Relaxed point defects in La3Cu3Bi4 (I-43d)

Each is one defect in a periodic cell, named by the atoms that it adds and removes. Nearby atoms may have rearranged, and its site needn't be the most stable one. Unless it was free, the lattice is the bulk crystal's, which may come from another functional.

La in place of one Bi atom (Bi23Cu18La19, charge +1, atomic moments summing to 0.5 μB), loosely relaxed in r2SCAN:
60
Lattice="0 -10.0841 0 0 0 10.0841 -15.1262 -5.0421 5.0421" pbc="T T T"
Bi -0.762 -5.916 0.81
La -0.013 -2.466 1.287
Bi -3.337 -1.701 1.738
Cu -1.248 -9.967 2.432
La -6.318 -10.101 2.527
La -3.841 -5.033 2.523
Bi -6.768 -6.761 3.338
Bi -3.413 -8.375 3.377
La -10.058 -7.589 3.763
Cu -5.024 -2.512 3.796
La -0.179 -7.555 4.042
Bi -9.255 -10.919 4.201
Bi -10.992 -4.266 4.237
Bi -0.858 -4.229 4.219
La -12.528 -11.074 4.852
Cu -7.522 -8.85 5.041
La -7.571 -3.794 5.02
La -2.532 -1.245 5.043
Cu -12.657 -6.299 5.102
Cu -2.585 -6.264 5.063
Bi -5.856 -10.913 5.877
Bi -4.26 -4.21 5.868
La -13.975 -13.839 6.174
Cu -10.134 -12.643 6.241
La -5.046 -7.579 6.321
Cu -0.023 -2.54 6.28
Bi -11.803 -8.397 6.74
Bi -8.329 -6.785 6.741
Bi -1.758 -8.357 6.808
La -8.823 -10.127 7.528
Cu -13.917 -10.172 7.571
Cu -3.772 -10.12 7.599
La -11.117 -5.211 7.601
Cu -6.319 -5.016 7.552
La -1.298 -5.018 7.562
Bi -11.888 -11.881 8.265
Bi -8.382 -3.336 8.357
Bi -1.679 -1.691 8.409
Cu -10.021 -7.632 8.833
La -5.02 -2.531 8.842
Bi -14.337 -5.826 9.204
Bi -5.861 -9.296 9.27
Bi -4.252 -5.857 9.277
Cu -12.579 -13.912 10
La -12.626 -8.845 10.04
Cu -7.536 -11.378 10.068
La -2.539 -8.809 10.119
La -7.544 -6.312 10.083
Cu -2.518 -3.796 10.102
Bi -9.248 -9.306 10.854
Bi -10.89 -5.903 10.908
La -10.074 -12.649 11.325
Cu -5.049 -7.58 11.338
Bi -13.377 -11.784 11.737
Bi -6.772 -3.347 11.801
Cu -11.31 -10.039 12.485
La -13.857 -5.041 12.545
Cu -8.838 -5.079 12.604
Bi -13.423 -8.321 13.363
Cu -15.046 -12.619 13.813

La in place of one Bi atom (Bi23Cu18La19, charge -1, atomic moments summing to 0.5 μB), relaxed in r2SCAN:
60
Lattice="0 -10.0841 0 0 0 10.0841 -15.1262 -5.0421 5.0421" pbc="T T T"
Bi -0.779 -5.897 0.796
La -0.005 -2.468 1.291
Bi -3.356 -1.688 1.738
La -6.315 -10.101 2.52
Cu -1.289 -9.975 2.454
La -3.828 -5.035 2.514
Bi -6.764 -6.77 3.333
Bi -3.419 -8.369 3.38
La -10.069 -7.59 3.769
Cu -5.031 -2.516 3.798
La -0.162 -7.549 4.021
Bi -9.257 -10.918 4.194
Bi -10.979 -4.273 4.231
Bi -0.86 -4.214 4.213
La -12.571 -11.132 4.823
Cu -7.525 -8.85 5.039
La -7.582 -3.796 5.015
Cu -12.683 -6.291 5.123
Cu -2.579 -6.259 5.065
La -2.525 -1.241 5.051
Bi -5.858 -10.908 5.877
Bi -4.26 -4.205 5.866
La -13.985 -13.928 6.226
Cu -10.14 -12.637 6.228
La -5.04 -7.579 6.315
Cu -0.015 -2.536 6.292
Bi -11.787 -8.412 6.726
Bi -8.326 -6.791 6.741
Bi -1.746 -8.332 6.803
La -8.852 -10.13 7.521
Cu -6.312 -5.013 7.549
Cu -13.913 -10.166 7.552
Cu -3.76 -10.11 7.599
La -11.131 -5.195 7.595
La -1.277 -5.02 7.567
Bi -11.879 -11.889 8.264
Bi -8.375 -3.339 8.359
Bi -1.673 -1.669 8.406
Cu -10.03 -7.631 8.833
La -5.022 -2.519 8.842
Bi -14.339 -5.829 9.223
Bi -5.848 -9.291 9.266
Bi -4.25 -5.852 9.268
Cu -12.585 -13.915 10.008
La -12.63 -8.857 10.027
Cu -7.538 -11.377 10.064
La -2.463 -8.762 10.113
La -7.555 -6.318 10.074
Cu -2.519 -3.767 10.095
Bi -9.245 -9.309 10.849
Bi -10.901 -5.914 10.916
La -10.101 -12.659 11.313
Cu -5.04 -7.581 11.325
Bi -13.387 -11.745 11.714
Bi -6.773 -3.353 11.796
Cu -11.303 -10.037 12.488
Cu -8.839 -5.08 12.599
La -13.869 -5.024 12.627
Bi -13.407 -8.331 13.366
Cu -15.008 -12.665 13.849

La in place of one Cu atom (Bi24Cu17La19, charge +2), loosely relaxed in r2SCAN:
60
Lattice="0 -10.0841 0 0 0 10.0841 -15.1262 -5.0421 5.0421" pbc="T T T"
Bi -0.778 -5.848 0.834
Bi -3.298 -1.677 1.698
La -6.338 -10.083 2.517
Cu -1.225 -10.05 2.492
La -3.701 -5.028 2.511
Bi -3.317 -8.386 3.319
Bi -6.758 -6.747 3.387
La -10.136 -7.591 3.731
Cu -5.016 -2.443 3.703
Bi -9.313 -10.888 4.229
Bi -10.945 -4.246 4.225
Bi -0.791 -4.221 4.209
La -7.642 -3.628 4.87
La -12.616 -11.324 5.036
Cu -7.531 -8.895 5
Cu -12.593 -6.327 5.021
Cu -2.435 -6.316 5.008
La -2.468 -1.213 5.006
Bi -4.105 -4.114 5.683
Bi -14.297 -14.306 5.842
Bi -5.863 -10.94 5.871
La -4.918 -7.731 6.167
Cu -10.131 -12.614 6.28
La -15.087 -7.555 6.312
Bi -8.534 -6.918 6.637
Bi -11.836 -8.391 6.755
Bi -1.682 -8.372 6.767
Cu -13.867 -10.093 7.58
La -8.949 -10.081 7.559
Cu -3.747 -10.103 7.584
La -6.305 -5.084 7.562
La -11.392 -5.043 7.563
La -1.262 -5.043 7.558
Bi -1.676 -1.718 8.347
Bi -11.828 -11.793 8.372
Bi -8.505 -3.188 8.473
La -15.102 -12.594 8.816
Cu -10.127 -7.558 8.843
La -4.936 -2.367 8.947
Bi -5.88 -9.219 9.253
Bi -14.309 -5.838 9.272
Bi -4.099 -5.949 9.435
Cu -12.592 -13.849 10.092
Cu -7.545 -11.285 10.109
La -12.625 -8.821 10.066
La -2.474 -8.838 10.096
Cu -2.41 -3.762 10.104
La -7.662 -6.418 10.267
Bi -9.305 -9.277 10.887
Bi -10.933 -5.839 10.909
Cu -15.101 -7.573 11.314
La -10.132 -12.581 11.376
Cu -5.042 -7.611 11.404
Bi -6.764 -3.334 11.749
Bi -13.435 -11.769 11.792
Cu -11.385 -10.061 12.582
La -13.894 -5.032 12.599
Cu -8.862 -5.048 12.639
Bi -13.451 -8.376 13.4
Cu -15.091 -12.581 13.879

La in place of one Cu atom (Bi24Cu17La19, charge +1, atomic moments summing to 0.5 μB), loosely relaxed in r2SCAN:
60
Lattice="0 -10.0841 0 0 0 10.0841 -15.1262 -5.0421 5.0421" pbc="T T T"
Bi -0.773 -5.852 0.832
Bi -3.29 -1.681 1.705
La -6.33 -10.081 2.522
Cu -1.223 -10.054 2.495
La -3.703 -5.035 2.513
Bi -3.309 -8.385 3.318
Bi -6.753 -6.749 3.353
La -10.122 -7.584 3.726
Cu -5.013 -2.44 3.714
Bi -9.314 -10.893 4.222
Bi -10.928 -4.247 4.221
Bi -0.787 -4.227 4.206
La -7.61 -3.661 4.934
La -12.613 -11.322 5.032
Cu -7.539 -8.885 4.99
Cu -12.585 -6.324 5.018
Cu -2.433 -6.319 5.003
La -2.476 -1.213 5.015
Bi -4.078 -4.123 5.672
Bi -14.293 -14.308 5.838
Bi -5.868 -10.928 5.875
La -4.955 -7.668 6.174
Cu -10.133 -12.602 6.276
La -15.089 -7.554 6.307
Bi -11.841 -8.39 6.749
Bi -8.531 -6.918 6.658
Bi -1.701 -8.373 6.763
Cu -13.866 -10.094 7.576
La -8.956 -10.078 7.561
Cu -3.774 -10.106 7.589
La -6.303 -5.063 7.557
La -11.382 -5.044 7.56
La -1.281 -5.045 7.56
Bi -11.829 -11.79 8.37
Bi -1.691 -1.722 8.351
Bi -8.55 -3.158 8.487
La -15.1 -12.599 8.809
Cu -10.127 -7.565 8.841
La -4.974 -2.431 8.956
Bi -5.887 -9.236 9.251
Bi -14.308 -5.842 9.27
Bi -4.072 -5.947 9.44
Cu -12.589 -13.851 10.091
Cu -7.553 -11.281 10.133
La -12.624 -8.825 10.067
La -2.477 -8.848 10.09
Cu -2.412 -3.764 10.118
La -7.628 -6.391 10.175
Bi -9.311 -9.268 10.902
Bi -10.916 -5.838 10.904
Cu -15.106 -7.574 11.316
La -10.13 -12.581 11.39
Cu -5.03 -7.626 11.391
Bi -13.441 -11.771 11.791
Bi -6.766 -3.325 11.778
Cu -11.389 -10.059 12.584
Cu -8.839 -5.056 12.632
La -13.894 -5.032 12.594
Bi -13.455 -8.372 13.401
Cu -15.094 -12.583 13.874

Cu in place of one Bi atom (Bi23Cu19La18, charge +2), relaxed in r2SCAN:
60
Lattice="0 -10.0841 0 0 0 10.0841 -15.1262 -5.0421 5.0421" pbc="T T T"
Bi -0.742 -5.923 0.839
Bi -3.292 -1.7 1.701
La -6.343 -10.083 2.521
Cu -1.223 -10.047 2.481
La -3.811 -5.037 2.532
Bi -3.305 -8.364 3.326
Bi -6.768 -6.751 3.338
La -10.078 -7.567 3.788
Cu -5.004 -2.492 3.787
La -0.015 -7.561 3.875
Bi -9.287 -10.868 4.244
Bi -0.813 -4.243 4.232
Bi -10.981 -4.205 4.25
La -12.578 -11.275 5.017
Cu -7.532 -8.805 5.048
Cu -2.514 -6.283 5.04
Cu -12.634 -6.248 5.04
La -7.565 -3.76 5.023
La -2.513 -1.24 5.055
Cu -14.531 -14.535 5.623
Bi -5.83 -10.873 5.847
Bi -4.225 -4.203 5.866
Cu -10.07 -12.611 6.278
La -15.108 -7.559 6.306
La -5.016 -7.541 6.326
Cu -0.025 -2.542 6.275
Bi -1.706 -8.374 6.772
Bi -11.827 -8.337 6.755
Bi -8.354 -6.736 6.751
Cu -6.309 -5.009 7.549
Cu -13.865 -10.105 7.6
La -8.819 -10.078 7.556
Cu -3.76 -10.109 7.589
La -11.285 -5.059 7.56
La -1.238 -5.046 7.57
Bi -11.844 -11.837 8.319
Bi -8.378 -3.321 8.36
Bi -1.687 -1.707 8.403
Cu -10.055 -7.547 8.827
La -5.018 -2.54 8.835
Bi -14.294 -5.801 9.186
Bi -5.843 -9.289 9.277
Bi -4.243 -5.861 9.293
Cu -12.565 -13.883 10.08
Cu -7.534 -11.367 10.067
La -12.596 -8.811 10.072
La -2.547 -8.795 10.073
La -7.563 -6.29 10.083
Cu -2.493 -3.816 10.101
Bi -9.275 -9.278 10.876
Bi -10.901 -5.859 10.911
La -10.071 -12.597 11.334
Cu -5.052 -7.571 11.363
Bi -13.385 -11.817 11.822
Bi -6.763 -3.327 11.818
Cu -11.346 -10.057 12.566
Cu -8.857 -5.059 12.632
La -13.89 -5.039 12.57
Bi -13.44 -8.357 13.398
Cu -15.082 -12.656 13.928

Cu in place of one Bi atom (Bi23Cu19La18, charge -2), relaxed in r2SCAN:
60
Lattice="0 -10.0841 0 0 0 10.0841 -15.1262 -5.0421 5.0421" pbc="T T T"
Bi -0.773 -5.845 0.827
Bi -3.319 -1.678 1.735
Cu -1.13 -9.962 2.403
La -6.29 -10.083 2.523
La -3.789 -5.028 2.511
Bi -3.355 -8.363 3.343
Bi -6.735 -6.76 3.332
La -10.078 -7.566 3.779
La -0.04 -7.609 3.79
Cu -5.001 -2.496 3.795
Bi -9.279 -10.906 4.221
Bi -10.923 -4.256 4.235
Bi -0.818 -4.223 4.244
La -12.644 -11.376 4.974
Cu -2.509 -6.281 5.037
La -7.556 -3.78 5.016
La -2.471 -1.225 5.026
Cu -7.529 -8.834 5.051
Cu -12.681 -6.245 5.082
Cu -14.504 -14.554 5.612
Bi -5.842 -10.898 5.875
Bi -4.223 -4.208 5.863
Cu -10.078 -12.631 6.27
La -5.018 -7.565 6.307
La -15.079 -7.437 6.365
Bi -11.791 -8.4 6.736
Bi -8.366 -6.742 6.744
Bi -1.712 -8.339 6.752
La -8.855 -10.092 7.545
La -11.419 -5.102 7.509
Cu -6.305 -5.007 7.541
Cu -13.878 -10.098 7.58
Cu -3.737 -10.09 7.586
La -1.232 -5.041 7.594
Bi -11.856 -11.875 8.307
Bi -8.391 -3.34 8.362
Bi -1.685 -1.685 8.405
Cu -10.052 -7.556 8.812
La -5.009 -2.51 8.84
Bi -5.839 -9.269 9.266
Bi -14.312 -5.833 9.295
Bi -4.226 -5.838 9.271
Cu -12.577 -13.897 10.091
Cu -7.531 -11.357 10.058
La -12.604 -8.819 10.061
La -2.37 -8.776 10.121
La -7.541 -6.302 10.071
Cu -2.466 -3.75 10.115
Bi -9.262 -9.284 10.865
Bi -10.872 -5.865 10.9
La -10.076 -12.635 11.342
Cu -5.005 -7.576 11.316
Cu -15.094 -7.56 11.381
Bi -13.397 -11.764 11.756
Bi -6.743 -3.326 11.789
Cu -11.336 -10.057 12.568
Cu -8.805 -5.059 12.629
La -13.844 -5.002 12.716
Bi -13.394 -8.38 13.422
Cu -15.012 -12.707 13.958

Cu in place of one La atom (Bi24Cu19La17, charge -3, atomic moments summing to 0.5 μB), loosely relaxed in r2SCAN:
60
Lattice="0 -10.0841 0 0 0 10.0841 -15.1262 -5.0421 5.0421" pbc="T T T"
Bi -0.832 -5.85 0.834
Bi -3.342 -1.697 1.701
La -6.36 -10.097 2.529
Cu -1.285 -10.06 2.5
La -3.818 -5.045 2.517
Bi -3.367 -8.375 3.322
Bi -6.767 -6.77 3.344
La -10.131 -7.546 3.847
Cu -5.034 -2.517 3.785
Bi -9.308 -10.898 4.239
Bi -0.85 -4.255 4.233
Bi -10.909 -4.225 4.281
Cu -2.496 -6.333 5.029
La -7.603 -3.758 5.05
La -2.532 -1.265 5.04
La -12.6 -11.319 5.056
Cu -7.558 -8.855 5.053
Cu -12.399 -6.041 5.534
Bi -14.347 -14.267 5.865
Bi -5.874 -10.909 5.874
Bi -4.24 -4.24 5.853
La -5.043 -7.578 6.3
La -15.086 -7.54 6.282
Cu -0.011 -2.537 6.282
Cu -10.15 -12.76 6.397
Bi -8.368 -6.723 6.712
Bi -1.724 -8.386 6.76
Bi -11.843 -8.336 6.789
Cu -10.664 -5.035 7.426
Cu -6.328 -5.018 7.549
Cu -13.892 -10.112 7.598
La -8.932 -10.065 7.572
Cu -3.799 -10.113 7.596
La -1.264 -5.053 7.573
Bi -11.813 -11.837 8.345
Bi -8.416 -3.363 8.403
Bi -1.709 -1.711 8.371
Cu -10.19 -7.291 8.676
La -15.075 -12.654 8.86
La -5.054 -2.531 8.854
Bi -5.898 -9.286 9.269
Bi -14.367 -5.905 9.256
Bi -4.258 -5.853 9.27
Cu -12.353 -14.186 9.521
Cu -7.574 -11.353 10.077
La -12.593 -8.822 10.066
La -2.529 -8.803 10.073
La -7.613 -6.334 10.071
Cu -2.489 -3.774 10.096
Bi -9.286 -9.27 10.895
Bi -10.88 -5.866 10.891
La -10.134 -12.627 11.31
Cu -5.065 -7.575 11.326
Bi -13.414 -11.808 11.798
Bi -6.78 -3.339 11.8
Cu -11.37 -10.053 12.592
Cu -8.84 -5.067 12.64
La -13.802 -5.028 12.586
Bi -13.439 -8.336 13.4
Cu -15.102 -12.591 13.878

One Cu vacancy (Bi48Cu35La36, charge -1), relaxed in r2SCAN:
119
Lattice="-10.0841 0 10.0841 -10.0841 0 -10.0841 -5.0421 -15.1262 -5.0421" pbc="T T T"
Cu -16.38 -15.12 -12.608
Cu -13.873 -10.095 -12.605
Bi -11.811 -11.798 -11.805
La -15.125 -12.607 -11.335
Cu -12.61 -13.868 -10.083
Cu -17.645 -11.36 -10.09
La -12.601 -8.821 -10.096
Bi -9.276 -9.271 -9.274
Bi -10.902 -5.845 -9.268
La -10.08 -12.602 -8.843
Cu -15.128 -7.575 -8.821
La -10.083 -2.522 -8.826
Bi -13.409 -11.78 -8.38
Bi -16.84 -13.416 -8.346
La -13.855 -15.118 -7.557
La -16.396 -10.082 -7.559
Cu -11.34 -10.072 -7.568
Cu -8.83 -5.052 -7.562
La -13.881 -5.037 -7.558
Bi -13.416 -8.384 -6.756
Bi -6.76 -6.767 -6.752
Bi -16.844 -6.749 -6.752
Cu -15.118 -12.586 -6.305
La -10.084 -7.568 -6.295
Cu -15.115 -2.496 -6.298
Bi -10.875 -14.322 -5.865
Bi -9.28 -10.902 -5.852
Bi -20.962 -14.318 -5.838
Bi -19.357 -10.913 -5.843
Bi -10.899 -4.234 -5.85
Bi -9.278 -0.815 -5.846
La -7.553 -13.864 -5.058
La -17.598 -13.92 -4.953
La -22.69 -11.354 -5.041
La -12.604 -11.375 -5.047
Cu -17.655 -8.834 -5.037
Cu -7.569 -8.833 -5.036
Cu -12.604 -6.317 -5.049
La -7.557 -3.772 -5.05
La -12.6 -1.26 -5.028
Bi -14.318 -14.314 -4.253
Bi -24.395 -14.322 -4.234
Bi -15.936 -10.897 -4.23
Bi -5.854 -10.889 -4.227
Bi -14.313 -4.239 -4.23
Bi -15.916 -0.796 -4.212
Bi -5.833 -0.802 -4.241
Cu -20.165 -12.621 -3.772
Cu -10.082 -12.625 -3.779
La -15.124 -7.573 -3.775
La -5.041 -7.557 -3.786
Cu -10.08 -2.533 -3.774
Bi -21.885 -8.366 -3.332
Bi -11.799 -8.379 -3.324
Bi -18.456 -6.748 -3.336
Bi -8.369 -6.744 -3.333
La -11.358 -15.123 -2.516
La -18.937 -10.09 -2.511
Cu -13.873 -10.119 -2.518
La -8.84 -10.09 -2.515
Cu -16.382 -5.047 -2.525
La -11.349 -5.041 -2.514
Cu -6.299 -5.027 -2.527
Cu -13.85 -0.001 -2.494
Cu -3.768 -0.011 -2.541
Bi -18.447 -13.406 -1.711
Bi -8.368 -13.427 -1.715
Bi -11.811 -11.816 -1.707
Bi -18.447 -3.35 -1.709
Bi -8.372 -3.33 -1.7
Bi -11.795 -1.724 -1.697
La -15.163 -12.704 -1.314
Cu -20.164 -7.54 -1.26
Cu -10.079 -7.541 -1.255
La -5.034 -2.515 -1.267
La -15.12 -2.529 -1.236
Bi -15.932 -9.298 -0.819
Bi -5.86 -9.269 -0.81
Bi -14.327 -5.869 -0.809
Bi -4.241 -5.853 -0.806
Cu -12.608 -13.886 0.008
Cu -17.648 -11.344 -0.01
La -12.602 -8.829 -0.007
La -17.648 -6.306 0.003
La -7.569 -6.291 0.003
Cu -12.614 -3.803 0.003
Cu -2.526 -3.774 0.004
Cu -17.643 -1.272 -0.004
Cu -7.558 -1.247 -0.01
Bi -9.277 -9.279 0.808
Bi -10.885 -5.825 0.826
La -10.077 -12.613 1.272
Cu -15.128 -7.591 1.259
La -10.122 -2.426 1.31
Bi -16.835 -13.411 1.698
Bi -13.417 -11.797 1.695
Bi -16.85 -3.337 1.722
Bi -6.762 -3.308 1.71
Bi -13.409 -1.729 1.704
Bi -3.325 -1.698 1.711
La -16.388 -10.091 2.519
Cu -11.34 -10.09 2.519
La -13.893 -5.045 2.518
Cu -8.825 -5.005 2.524
La -16.371 -0.003 2.526
Bi -13.406 -8.383 3.328
Cu -15.119 -12.6 3.778
La -10.079 -7.561 3.78
Cu -15.121 -2.513 3.775
Bi -10.893 -4.221 4.233
Bi -9.277 -0.823 4.26
Cu -12.604 -6.3 5.029
La -7.551 -3.751 5.042
La -12.565 -1.214 4.953
Bi -14.309 -4.222 5.844
Cu -10.078 -2.542 6.312
La -11.351 -5.037 7.564
La -8.813 -0.013 7.566
Bi -11.799 -1.713 8.352
